Relaxed structures from a DFT study of the reaction O-H* + MoO2Cl2 → O-MoO2Cl* + HCl (first ligand exchange) on hydroxylated bixbyite Y2O3(111), with 3.1 bridging OH per nm²

They can include metastable forms and reference structures, such as a clean host or a free molecule. Learned potentials proposed many of the starting structures, and made any amorphous part.

A slab (H12O78Y48), relaxed in r2SCAN+rVV10 with the first 49 atoms held:
138
Lattice="14.9658 0 0 -7.4829 12.9608 0 0 0 27.5" pbc="T T F"
H -1.825 3.313 6.002
H 5.525 9.718 6.001
H -3.696 12.884 6
H 0.259 6.599 6.153
H -1.896 9.438 6.152
H 1.63 9.884 6.155
O -1.912 3.443 6.949
O 5.454 9.577 6.948
O -3.539 12.894 6.947
O 0.044 6.606 7.089
O -1.782 9.615 7.089
O 1.737 9.692 7.09
O 3.625 6.319 7.573
O -3.821 6.657 7.573
O 0.195 12.936 7.573
O 10.947 0.073 7.771
O 9.253 3.141 7.771
O 2.074 3.438 7.77
O 5.58 3.372 7.772
O 7.615 6.438 7.772
O 9.425 9.44 7.77
Y -1.958 5.545 8.085
Y 3.656 8.487 8.086
Y -1.699 11.879 8.085
Y 3.739 2.058 8.239
Y 7.326 2.067 8.162
Y 11.31 2.204 8.24
Y 9.509 5.306 8.162
Y 5.612 5.577 8.162
Y 7.398 8.688 8.24
Y 1.765 5.472 8.426
Y -0.001 8.637 8.361
Y -3.624 8.691 8.426
Y 1.857 11.748 8.427
Y 0.221 2.395 8.503
Y -5.519 11.567 8.505
Y 5.295 11.95 8.504
O 1.839 0.818 8.775
O 13.335 1.179 8.775
O 7.274 10.954 8.776
O 5.481 0.798 9.087
O 11.531 4.343 9.086
O -0.263 4.528 9.118
O 5.435 7.81 9.087
O 3.69 10.464 9.118
O -3.429 10.92 9.118
O -1.657 7.545 9.301
O 1.773 7.75 9.302
O -0.12 10.617 9.302
O 7.571 2.313 10.308
O 5.703 5.242 10.309
O 9.173 5.396 10.308
O 11.025 1.926 10.478
O 3.641 2.444 10.478
O 7.781 8.581 10.478
O 2.045 5.157 10.643
O -4.038 8.606 10.643
O 1.991 12.149 10.644
O 0.229 2.147 10.733
O -5.736 11.684 10.734
O 5.505 12.081 10.734
Y 2.101 0.945 11.111
Y 13.093 1.342 11.111
Y 7.253 10.663 11.112
Y 5.616 1.342 11.189
Y 10.992 4.188 11.189
Y 5.839 7.421 11.189
Y 0.005 4.32 11.323
Y -3.742 10.792 11.323
Y 3.735 10.8 11.323
Y 7.482 4.317 11.36
Y 9.129 1.214 11.488
Y 3.972 4.442 11.487
Y 1.876 7.293 11.536
Y 9.346 7.295 11.488
Y -2.103 7.685 11.536
Y 0.225 10.934 11.537
O -0.224 6.485 11.91
O 1.975 9.519 11.91
O -1.753 9.907 11.911
O 4.025 0.023 12.008
O 12.931 3.47 12.009
O 5.491 9.458 12.009
O 7.185 0.059 12.189
O 11.318 6.188 12.189
O 3.944 6.703 12.189
O 5.785 3.229 12.393
O 9.273 3.39 12.393
O 7.39 6.331 12.393
O 13.183 0.865 13.349
O 1.642 1.106 13.349
O 7.622 10.98 13.349
O 0.273 4.12 13.53
O -4.05 10.66 13.529
O 3.774 11.132 13.531
O 9.533 0.827 13.586
O 3.434 4.286 13.586
O 9.48 7.838 13.586
O 1.639 7.463 13.856
O -1.837 7.803 13.854
O 0.195 10.643 13.856
Y -0.207 6.239 14.146
Y 2.179 9.658 14.148
Y -1.977 10.014 14.149
Y -1.761 3.155 14.215
Y 5.627 9.853 14.216
Y -3.868 12.903 14.215
Y 7.482 12.957 14.286
Y 3.653 6.43 14.425
Y -3.738 6.576 14.423
Y 0.083 12.904 14.425
Y 9.355 3.051 14.544
Y 5.45 3.328 14.544
Y 7.643 6.571 14.544
Y 11.317 0.145 14.572
Y 1.952 3.082 14.572
Y 9.178 9.725 14.572
O 7.347 2.191 14.924
O -2.065 5.195 14.874
O 9.392 5.263 14.925
O 5.709 5.497 14.926
O 4.013 8.57 14.875
O -1.95 12.146 14.875
O 3.811 1.967 15.096
O 11.353 2.312 15.096
O 7.284 8.672 15.096
O -0.048 2.03 15.562
O 5.745 11.899 15.562
O -5.699 11.982 15.562
O 1.884 5.211 15.701
O -3.902 8.725 15.697
O 2.024 11.979 15.7
H -0.28 2.04 16.495
H 5.854 11.692 16.494
H -5.574 12.179 16.494
H 1.798 5.337 16.649
H -3.75 8.737 16.645
H 1.959 11.841 16.649

A slab (Cl2H12MoO80Y48), relaxed in r2SCAN+rVV10 with the first 49 atoms held:
143
Lattice="14.9658 0 0 -7.4829 12.9608 0 0 0 27.5" pbc="T T F"
H -1.825 3.313 6.002
H 5.525 9.718 6.001
H -3.696 12.884 6
H 0.259 6.599 6.153
H -1.896 9.438 6.152
H 1.63 9.884 6.155
O -1.912 3.443 6.949
O 5.454 9.577 6.948
O -3.539 12.894 6.947
O 0.044 6.606 7.089
O -1.782 9.615 7.089
O 1.737 9.692 7.09
O 3.625 6.319 7.573
O -3.821 6.657 7.573
O 0.195 12.936 7.573
O 10.947 0.073 7.771
O 9.253 3.141 7.771
O 2.074 3.438 7.77
O 5.58 3.372 7.772
O 7.615 6.438 7.772
O 9.425 9.44 7.77
Y -1.958 5.545 8.085
Y 3.656 8.487 8.086
Y -1.699 11.879 8.085
Y 3.739 2.058 8.239
Y 7.326 2.067 8.162
Y 11.31 2.204 8.24
Y 9.509 5.306 8.162
Y 5.612 5.577 8.162
Y 7.398 8.688 8.24
Y 1.765 5.472 8.426
Y -0.001 8.637 8.361
Y -3.624 8.691 8.426
Y 1.857 11.748 8.427
Y 0.221 2.395 8.503
Y -5.519 11.567 8.505
Y 5.295 11.95 8.504
O 1.839 0.818 8.775
O 13.335 1.179 8.775
O 7.274 10.954 8.776
O 5.481 0.798 9.087
O 11.531 4.343 9.086
O -0.263 4.528 9.118
O 5.435 7.81 9.087
O 3.69 10.464 9.118
O -3.429 10.92 9.118
O -1.657 7.545 9.301
O 1.773 7.75 9.302
O -0.12 10.617 9.302
O 7.572 2.318 10.302
O 5.716 5.248 10.308
O 9.18 5.433 10.321
O 11.029 1.932 10.473
O 3.646 2.444 10.472
O 7.779 8.58 10.493
O 2.051 5.151 10.634
O 1.993 12.145 10.637
O 0.23 2.146 10.729
O -4.051 8.61 10.661
O -5.737 11.684 10.743
O 5.51 12.077 10.737
Y 2.108 0.949 11.11
Y 13.095 1.347 11.109
Y 7.262 10.659 11.126
Y 5.625 1.343 11.187
Y 10.993 4.202 11.193
Y 5.841 7.417 11.197
Y 0.013 4.318 11.319
Y -3.729 10.798 11.318
Y 3.727 10.803 11.307
Y 7.491 4.322 11.358
Y 9.132 1.214 11.474
Y 3.979 4.438 11.478
Y 1.879 7.287 11.526
Y -2.098 7.686 11.535
Y 0.22 10.933 11.536
Y 9.332 7.311 11.551
O -0.215 6.478 11.894
O 1.976 9.518 11.904
O -1.753 9.907 11.91
O 4.034 0.023 11.999
O 12.931 3.483 12.004
O 5.491 9.471 12.013
O 7.192 0.056 12.181
O 11.29 6.221 12.219
O 3.945 6.692 12.168
O 5.793 3.232 12.385
O 9.278 3.374 12.365
O 7.389 6.325 12.427
O 13.203 0.866 13.331
O 1.655 1.113 13.335
O 7.629 10.903 13.421
O 0.282 4.116 13.522
O -4.044 10.67 13.529
O 3.769 11.136 13.525
O 9.546 0.82 13.568
O 3.44 4.282 13.572
O 9.371 7.863 13.718
O 1.644 7.459 13.845
O -1.804 7.785 13.809
O 0.204 10.634 13.852
Y -0.189 6.231 14.141
Y 2.167 9.637 14.135
Y -1.747 3.155 14.212
Y -1.959 10 14.171
Y 5.542 9.953 14.187
Y -3.837 12.937 14.216
Y 0.018 0.003 14.289
Y 3.66 6.413 14.403
Y -3.695 6.583 14.44
Y 0.099 12.895 14.424
Y 9.371 3.009 14.516
Y 5.463 3.323 14.539
Y 11.332 0.161 14.58
Y 1.957 3.084 14.574
Y 7.703 6.451 14.609
Y -5.648 9.811 14.655
O 9.445 5.202 14.812
O 4.041 8.55 14.755
O 7.353 2.18 14.9
O -2.052 5.198 14.871
O 5.723 5.489 14.911
O -1.933 12.145 14.856
O 3.825 1.982 15.087
O 11.371 2.309 15.079
O 7.157 8.695 15.384
O -0.04 2.035 15.543
O 5.751 11.99 15.516
O -5.644 12.075 15.527
O -3.646 8.787 15.595
O 1.883 5.219 15.678
O 2.037 11.988 15.686
H 5.769 11.629 16.413
H -0.264 2.004 16.477
H -5.569 12.091 16.485
H 1.804 5.346 16.628
H -3.734 8.851 16.551
H 1.992 11.841 16.634
O 8.038 6.889 17.02
O 9.007 9.557 17.059
Mo 7.604 8.545 17.209
Cl 5.452 9.616 17.51
Cl 7.514 8.461 19.542

A slab (Cl2H12MoO80Y48), relaxed in r2SCAN+rVV10 with the first 49 atoms held:
143
Lattice="14.9658 0 0 -7.4829 12.9608 0 0 0 27.5" pbc="T T F"
H -1.825 3.313 6.002
H 5.525 9.718 6.001
H -3.696 12.884 6
H 0.259 6.599 6.153
H -1.896 9.438 6.152
H 1.63 9.884 6.155
O -1.912 3.443 6.949
O 5.454 9.578 6.948
O -3.539 12.894 6.947
O 0.044 6.606 7.089
O -1.782 9.615 7.089
O 1.737 9.692 7.09
O 3.625 6.319 7.573
O -3.821 6.657 7.573
O 0.195 12.936 7.573
O 10.947 0.073 7.771
O 9.253 3.142 7.771
O 2.074 3.438 7.77
O 5.58 3.372 7.772
O 7.615 6.438 7.772
O 9.425 9.44 7.77
Y -1.958 5.546 8.085
Y 3.656 8.487 8.086
Y -1.699 11.879 8.085
Y 3.739 2.058 8.239
Y 7.326 2.067 8.162
Y 11.31 2.204 8.24
Y 9.509 5.306 8.162
Y 5.612 5.577 8.162
Y 7.398 8.688 8.24
Y 1.765 5.472 8.426
Y -0.001 8.637 8.362
Y -3.624 8.691 8.426
Y 1.857 11.748 8.427
Y 0.221 2.395 8.503
Y -5.519 11.567 8.505
Y 5.295 11.95 8.504
O 1.839 0.818 8.775
O 13.334 1.179 8.775
O 7.274 10.954 8.776
O 5.481 0.798 9.087
O 11.531 4.343 9.086
O -0.264 4.528 9.118
O 5.435 7.81 9.087
O 3.69 10.464 9.118
O -3.429 10.92 9.118
O -1.657 7.545 9.301
O 1.773 7.75 9.302
O -0.12 10.617 9.302
O 7.57 2.304 10.311
O 5.701 5.241 10.305
O 9.171 5.386 10.303
O 11.022 1.922 10.477
O 3.639 2.44 10.481
O 7.781 8.578 10.47
O 2.043 5.163 10.641
O -4.037 8.608 10.643
O 1.973 12.156 10.646
O 0.235 2.142 10.733
O -5.721 11.677 10.737
O 5.5 12.081 10.728
Y 2.1 0.942 11.097
Y 13.093 1.341 11.106
Y 7.25 10.66 11.105
Y 5.615 1.347 11.199
Y 10.995 4.185 11.188
Y 5.837 7.42 11.186
Y 0.01 4.322 11.321
Y -3.725 10.775 11.338
Y 3.724 10.795 11.319
Y 7.483 4.319 11.356
Y 9.129 1.22 11.487
Y 3.966 4.453 11.485
Y 1.867 7.313 11.548
Y 9.344 7.29 11.476
Y -2.102 7.661 11.522
Y 0.201 10.947 11.556
O -0.218 6.478 11.917
O 1.942 9.546 11.935
O -1.744 9.869 11.916
O 4.025 0.019 12.037
O 12.937 3.468 12
O 5.489 9.456 11.989
O 7.175 0.081 12.244
O 11.312 6.179 12.176
O 3.935 6.714 12.183
O 5.781 3.241 12.379
O 9.277 3.386 12.393
O 7.39 6.327 12.385
O 13.186 0.866 13.335
O 7.626 10.975 13.323
O 1.65 1.083 13.353
O 0.287 4.111 13.524
O 3.8 11.145 13.494
O 9.552 0.826 13.599
O 3.43 4.308 13.584
O 9.481 7.839 13.56
O -3.974 10.679 13.581
O -1.839 7.767 13.834
O 1.627 7.486 13.865
O 0.131 10.713 13.886
Y -1.752 3.151 14.212
Y -0.191 6.225 14.163
Y 2.179 9.706 14.19
Y -1.961 9.876 14.198
Y 5.628 9.854 14.196
Y -4.006 12.932 14.196
Y 7.463 12.941 14.288
Y 3.643 6.452 14.422
Y -3.752 6.559 14.426
Y 9.375 3.075 14.549
Y 5.466 3.347 14.523
Y 7.638 6.578 14.537
Y 0.251 12.946 14.466
Y 11.369 0.131 14.573
Y 1.956 3.105 14.578
Y 9.179 9.712 14.573
O 4.006 8.589 14.847
O 7.364 2.195 14.887
O -2.064 5.185 14.855
O 9.386 5.264 14.911
O 5.705 5.514 14.904
O 3.839 1.962 14.996
O 11.363 2.308 15.078
O 7.282 8.672 15.067
O -2.044 12.165 15.229
O -0.041 2.03 15.544
O -5.787 11.948 15.498
O 5.753 11.891 15.546
O 2.205 11.807 15.592
O 1.861 5.217 15.688
O -3.962 8.637 15.661
H -5.47 12.118 16.396
H -0.24 2.023 16.485
H 5.856 11.683 16.479
H 1.886 11.796 16.499
H 1.766 5.354 16.634
H -3.623 8.73 16.556
O -1.379 9.998 16.556
O -0.053 12.5 16.91
Mo -1.564 11.676 16.976
Cl -3.649 12.749 17.554
Cl -1.521 11.301 19.292

A slab (ClH11MoO80Y48), relaxed in r2SCAN+rVV10 with the first 49 atoms held:
141
Lattice="14.9658 0 0 -7.4829 12.9608 0 0 0 27.5" pbc="T T F"
H -1.825 3.313 6.002
H 5.525 9.718 6.001
H -3.696 12.884 6
H 0.259 6.599 6.153
H -1.896 9.438 6.152
H 1.63 9.884 6.155
O -1.912 3.443 6.949
O 5.454 9.577 6.948
O -3.539 12.894 6.947
O 0.044 6.606 7.089
O -1.782 9.615 7.089
O 1.737 9.692 7.09
O 3.625 6.319 7.573
O -3.821 6.657 7.573
O 0.195 12.936 7.573
O 10.947 0.073 7.771
O 9.253 3.141 7.771
O 2.074 3.438 7.77
O 5.58 3.372 7.772
O 7.615 6.438 7.772
O 9.425 9.44 7.77
Y -1.958 5.545 8.085
Y 3.656 8.487 8.086
Y -1.699 11.879 8.085
Y 3.739 2.058 8.239
Y 7.326 2.067 8.162
Y 11.31 2.204 8.24
Y 9.509 5.306 8.162
Y 5.612 5.577 8.162
Y 7.398 8.688 8.24
Y 1.765 5.472 8.426
Y -0.001 8.637 8.361
Y -3.624 8.691 8.426
Y 1.857 11.748 8.427
Y 0.221 2.395 8.503
Y -5.519 11.567 8.505
Y 5.295 11.95 8.504
O 1.839 0.818 8.775
O 13.335 1.179 8.775
O 7.274 10.954 8.776
O 5.481 0.798 9.087
O 11.531 4.343 9.086
O -0.263 4.528 9.118
O 5.435 7.81 9.087
O 3.69 10.464 9.118
O -3.429 10.92 9.118
O -1.657 7.545 9.301
O 1.773 7.75 9.302
O -0.12 10.617 9.302
O 7.564 2.33 10.304
O 5.708 5.251 10.315
O 9.172 5.424 10.316
O 11.025 1.922 10.463
O 3.64 2.444 10.48
O 7.791 8.577 10.494
O 2.042 5.162 10.645
O 1.997 12.153 10.63
O 0.229 2.149 10.729
O -4.044 8.607 10.664
O -5.732 11.673 10.74
O 5.502 12.082 10.724
Y 2.102 0.944 11.109
Y 13.093 1.342 11.098
Y 7.244 10.665 11.091
Y 5.614 1.343 11.191
Y 10.988 4.175 11.172
Y 5.844 7.424 11.193
Y 0.001 4.326 11.322
Y -3.734 10.782 11.346
Y 3.73 10.803 11.315
Y 7.486 4.326 11.367
Y 9.126 1.219 11.468
Y 3.971 4.446 11.49
Y 1.87 7.295 11.539
Y 9.357 7.3 11.548
Y 0.238 10.946 11.514
Y -2.114 7.69 11.557
O -0.24 6.495 11.931
O 1.977 9.518 11.9
O -1.727 9.902 11.891
O 4.019 0.007 12.011
O 12.93 3.464 11.992
O 5.48 9.464 11.99
O 7.196 0.071 12.162
O 11.311 6.16 12.164
O 3.943 6.708 12.191
O 5.785 3.236 12.393
O 9.274 3.38 12.374
O 7.41 6.352 12.419
O 13.173 0.859 13.329
O 1.638 1.123 13.332
O 7.593 11.001 13.32
O 0.29 4.121 13.514
O 3.759 11.134 13.521
O 9.545 0.828 13.561
O 3.439 4.295 13.589
O -4.017 10.605 13.608
O 9.568 7.848 13.724
O 0.238 10.684 13.825
O 1.629 7.471 13.851
O -1.926 7.803 13.912
Y 2.177 9.657 14.143
Y -1.863 10.063 14.149
Y -1.738 3.113 14.191
Y -0.21 6.234 14.165
Y 5.585 9.863 14.195
Y -3.868 12.907 14.224
Y -0.008 0.026 14.275
Y 3.646 6.433 14.426
Y 11.229 6.38 14.396
Y 0.103 12.932 14.41
Y 9.352 3.015 14.527
Y 5.45 3.331 14.546
Y 9.057 9.809 14.533
Y 11.316 0.142 14.571
Y 1.954 3.087 14.57
Y 7.636 6.565 14.572
O -2.023 5.127 14.839
O -1.923 12.211 14.8
O 7.346 2.19 14.915
O 9.352 5.196 14.874
O 5.702 5.503 14.934
O 3.997 8.574 14.874
O 7.229 8.672 15.029
O 3.812 1.975 15.087
O 11.363 2.304 15.08
O -0.049 2.036 15.549
O 5.746 11.901 15.544
O -5.745 12.066 15.503
O 1.853 5.227 15.686
O 2.027 12.009 15.699
H -5.58 11.992 16.446
H -0.272 2.04 16.483
O -2.142 9.509 16.502
H 5.858 11.699 16.477
H 1.768 5.353 16.635
H 1.948 11.867 16.646
O -3.649 7.182 16.676
O -4.939 9.631 16.721
Mo -3.517 8.793 17.268
Cl -3.321 8.837 19.527

A slab (ClH11MoO80Y48), relaxed in r2SCAN+rVV10 with the first 49 atoms held:
141
Lattice="14.9658 0 0 -7.4829 12.9608 0 0 0 27.5" pbc="T T F"
H -1.825 3.313 6.002
H 5.525 9.718 6.001
H -3.696 12.884 6
H 0.259 6.599 6.153
H -1.896 9.438 6.152
H 1.63 9.884 6.155
O -1.912 3.443 6.949
O 5.454 9.577 6.948
O -3.539 12.894 6.947
O 0.044 6.606 7.089
O -1.782 9.615 7.089
O 1.737 9.692 7.09
O 3.625 6.319 7.573
O -3.821 6.657 7.573
O 0.195 12.936 7.573
O 10.947 0.073 7.771
O 9.253 3.141 7.771
O 2.074 3.438 7.77
O 5.58 3.372 7.772
O 7.615 6.438 7.772
O 9.425 9.44 7.77
Y -1.958 5.545 8.085
Y 3.656 8.487 8.086
Y -1.699 11.879 8.085
Y 3.739 2.058 8.239
Y 7.326 2.067 8.162
Y 11.31 2.204 8.24
Y 9.509 5.306 8.162
Y 5.612 5.577 8.162
Y 7.398 8.688 8.24
Y 1.765 5.472 8.426
Y -0.001 8.637 8.361
Y -3.624 8.691 8.426
Y 1.857 11.748 8.427
Y 0.221 2.395 8.503
Y -5.519 11.567 8.505
Y 5.295 11.95 8.504
O 1.839 0.818 8.775
O 13.335 1.179 8.775
O 7.274 10.954 8.776
O 5.481 0.798 9.087
O 11.531 4.343 9.086
O -0.263 4.528 9.118
O 5.435 7.81 9.087
O 3.69 10.464 9.118
O -3.429 10.92 9.118
O -1.657 7.545 9.301
O 1.773 7.75 9.302
O -0.12 10.617 9.302
O 7.565 2.333 10.303
O 5.708 5.248 10.314
O 9.169 5.418 10.312
O 11.028 1.923 10.461
O 3.638 2.44 10.479
O 7.787 8.578 10.486
O 2.037 5.157 10.647
O 2.005 12.155 10.63
O 0.231 2.15 10.733
O -4.045 8.613 10.662
O -5.733 11.671 10.741
O 5.501 12.078 10.724
Y 2.099 0.945 11.112
Y 13.095 1.34 11.095
Y 7.24 10.664 11.078
Y 5.616 1.342 11.191
Y 10.993 4.179 11.173
Y 5.835 7.419 11.192
Y -0.003 4.336 11.335
Y -3.728 10.783 11.337
Y 3.73 10.798 11.32
Y 7.485 4.324 11.37
Y 9.131 1.224 11.465
Y 3.969 4.443 11.488
Y 1.861 7.287 11.545
Y 9.353 7.297 11.523
Y 0.248 10.952 11.51
Y -2.105 7.691 11.564
O -0.248 6.499 11.943
O 1.98 9.512 11.9
O -1.721 9.91 11.881
O 4.017 0.007 12.011
O 12.93 3.453 11.987
O 5.487 9.462 12
O 7.204 0.078 12.154
O 11.306 6.174 12.151
O 3.943 6.698 12.188
O 5.787 3.232 12.394
O 9.279 3.388 12.378
O 7.404 6.355 12.415
O 13.184 0.84 13.329
O 7.609 10.991 13.312
O 1.638 1.098 13.351
O 0.282 4.11 13.536
O 3.759 11.119 13.532
O 9.556 0.834 13.555
O 3.443 4.277 13.583
O -4.019 10.612 13.612
O 9.539 7.857 13.689
O 1.639 7.459 13.842
O 0.257 10.704 13.808
O -1.94 7.836 13.941
Y 2.167 9.634 14.144
Y -1.845 10.099 14.133
Y -1.739 3.104 14.183
Y -0.21 6.233 14.238
Y 5.574 9.851 14.206
Y -3.87 12.909 14.219
Y -0.012 0.019 14.285
Y 3.638 6.416 14.431
Y 11.204 6.403 14.381
Y 0.118 12.944 14.406
Y 9.364 3.024 14.53
Y 5.45 3.325 14.547
Y 9.042 9.811 14.461
Y 11.311 0.135 14.577
Y 1.957 3.092 14.587
Y 7.624 6.568 14.57
O -2.084 5.111 14.771
O -1.917 12.242 14.766
O 7.359 2.202 14.911
O 9.34 5.214 14.885
O 5.707 5.496 14.925
O 4.004 8.56 14.875
O 3.809 1.964 15.096
O 11.367 2.29 15.088
O 7.255 8.691 15.073
O 5.751 11.887 15.547
O -0.04 2.004 15.567
O -5.732 11.945 15.559
O 1.933 5.191 15.684
O 2.025 12.042 15.711
H -0.285 2.037 16.495
O -0.514 7.023 16.516
O -3.399 7.399 16.536
O -1.643 9.612 16.458
H 5.85 11.681 16.481
H -5.641 12.142 16.495
H 1.677 5.448 16.574
H 1.931 11.892 16.655
Mo -1.847 7.995 17.046
Cl -1.82 8.063 19.31

A slab (ClH11MoO80Y48), relaxed in r2SCAN+rVV10 with the first 49 atoms held:
141
Lattice="14.9658 0 0 -7.4829 12.9608 0 0 0 27.5" pbc="T T F"
H -1.825 3.313 6.002
H 5.525 9.718 6.001
H -3.696 12.884 6
H 0.259 6.599 6.153
H -1.896 9.438 6.152
H 1.63 9.884 6.155
O -1.912 3.443 6.949
O 5.454 9.577 6.948
O -3.539 12.894 6.947
O 0.044 6.606 7.089
O -1.782 9.615 7.089
O 1.737 9.692 7.09
O 3.625 6.319 7.573
O -3.821 6.657 7.573
O 0.195 12.936 7.573
O 10.947 0.073 7.771
O 9.253 3.141 7.771
O 2.074 3.438 7.77
O 5.58 3.372 7.772
O 7.615 6.438 7.772
O 9.425 9.44 7.77
Y -1.958 5.545 8.085
Y 3.656 8.487 8.086
Y -1.699 11.879 8.085
Y 3.739 2.058 8.239
Y 7.326 2.067 8.162
Y 11.31 2.204 8.24
Y 9.509 5.306 8.162
Y 5.612 5.577 8.162
Y 7.398 8.688 8.24
Y 1.765 5.472 8.426
Y -0.001 8.637 8.361
Y -3.624 8.691 8.426
Y 1.857 11.748 8.427
Y 0.221 2.395 8.503
Y -5.519 11.567 8.505
Y 5.295 11.95 8.504
O 1.839 0.818 8.775
O 13.335 1.179 8.775
O 7.274 10.954 8.776
O 5.481 0.798 9.087
O 11.531 4.343 9.086
O -0.263 4.528 9.118
O 5.435 7.81 9.087
O 3.69 10.464 9.118
O -3.429 10.92 9.118
O -1.657 7.545 9.301
O 1.773 7.75 9.302
O -0.12 10.617 9.302
O 7.564 2.321 10.304
O 5.693 5.243 10.31
O 9.166 5.395 10.304
O 11.03 1.927 10.47
O 3.635 2.437 10.482
O 7.777 8.58 10.477
O 2.033 5.162 10.649
O -4.042 8.609 10.65
O 2.004 12.158 10.631
O 0.229 2.153 10.735
O -5.73 11.671 10.741
O 5.509 12.083 10.729
Y 2.098 0.939 11.117
Y 13.097 1.343 11.112
Y 7.248 10.665 11.097
Y 5.611 1.335 11.193
Y 10.987 4.179 11.177
Y 5.828 7.42 11.192
Y -0.004 4.328 11.328
Y -3.731 10.78 11.346
Y 3.738 10.803 11.319
Y 7.474 4.316 11.36
Y 9.131 1.224 11.473
Y 3.961 4.441 11.491
Y 1.864 7.299 11.543
Y 9.334 7.293 11.481
Y -2.115 7.697 11.546
Y 0.25 10.952 11.511
O -0.246 6.498 11.933
O 1.987 9.521 11.903
O -1.717 9.908 11.88
O 4.015 0.003 12.02
O 12.926 3.469 12.007
O 5.489 9.463 12
O 7.203 0.077 12.164
O 11.305 6.175 12.17
O 3.932 6.707 12.191
O 5.776 3.228 12.393
O 9.27 3.392 12.381
O 7.383 6.334 12.392
O 13.193 0.864 13.35
O 7.618 10.982 13.334
O 1.635 1.106 13.351
O 0.267 4.136 13.534
O 3.778 11.138 13.523
O 9.555 0.842 13.568
O 3.426 4.291 13.587
O 9.482 7.845 13.583
O -3.997 10.592 13.611
O 0.254 10.7 13.808
O 1.619 7.48 13.858
O -1.925 7.824 13.895
Y -1.834 10.073 14.139
Y -1.754 3.145 14.214
Y -0.226 6.252 14.169
Y 2.188 9.671 14.151
Y 5.601 9.86 14.206
Y -3.871 12.894 14.237
Y 0.003 0.006 14.309
Y 3.637 6.432 14.426
Y 11.194 6.496 14.373
Y 0.114 12.944 14.407
Y 9.362 3.045 14.533
Y 5.444 3.327 14.545
Y 7.623 6.566 14.545
Y 9.09 9.749 14.512
Y 11.327 0.148 14.574
Y 1.946 3.086 14.576
O -1.913 12.221 14.787
O 7.358 2.21 14.914
O -2.081 5.183 14.86
O 9.369 5.245 14.891
O 5.694 5.5 14.92
O 4.006 8.572 14.868
O 3.801 1.971 15.088
O 11.362 2.312 15.094
O 7.25 8.669 15.062
O -5.725 11.961 15.54
O -0.053 2.036 15.56
O 5.743 11.894 15.557
O 1.853 5.226 15.692
O 2.041 11.979 15.684
O -4.343 8.36 16.074
H -0.262 2.039 16.498
O -1.842 9.545 16.521
H 5.854 11.691 16.49
H -5.485 11.954 16.474
H 1.773 5.354 16.641
H 1.953 11.838 16.631
Mo -3.352 9.174 17.287
O -4.142 10.626 17.69
Cl -3.044 7.855 19.109
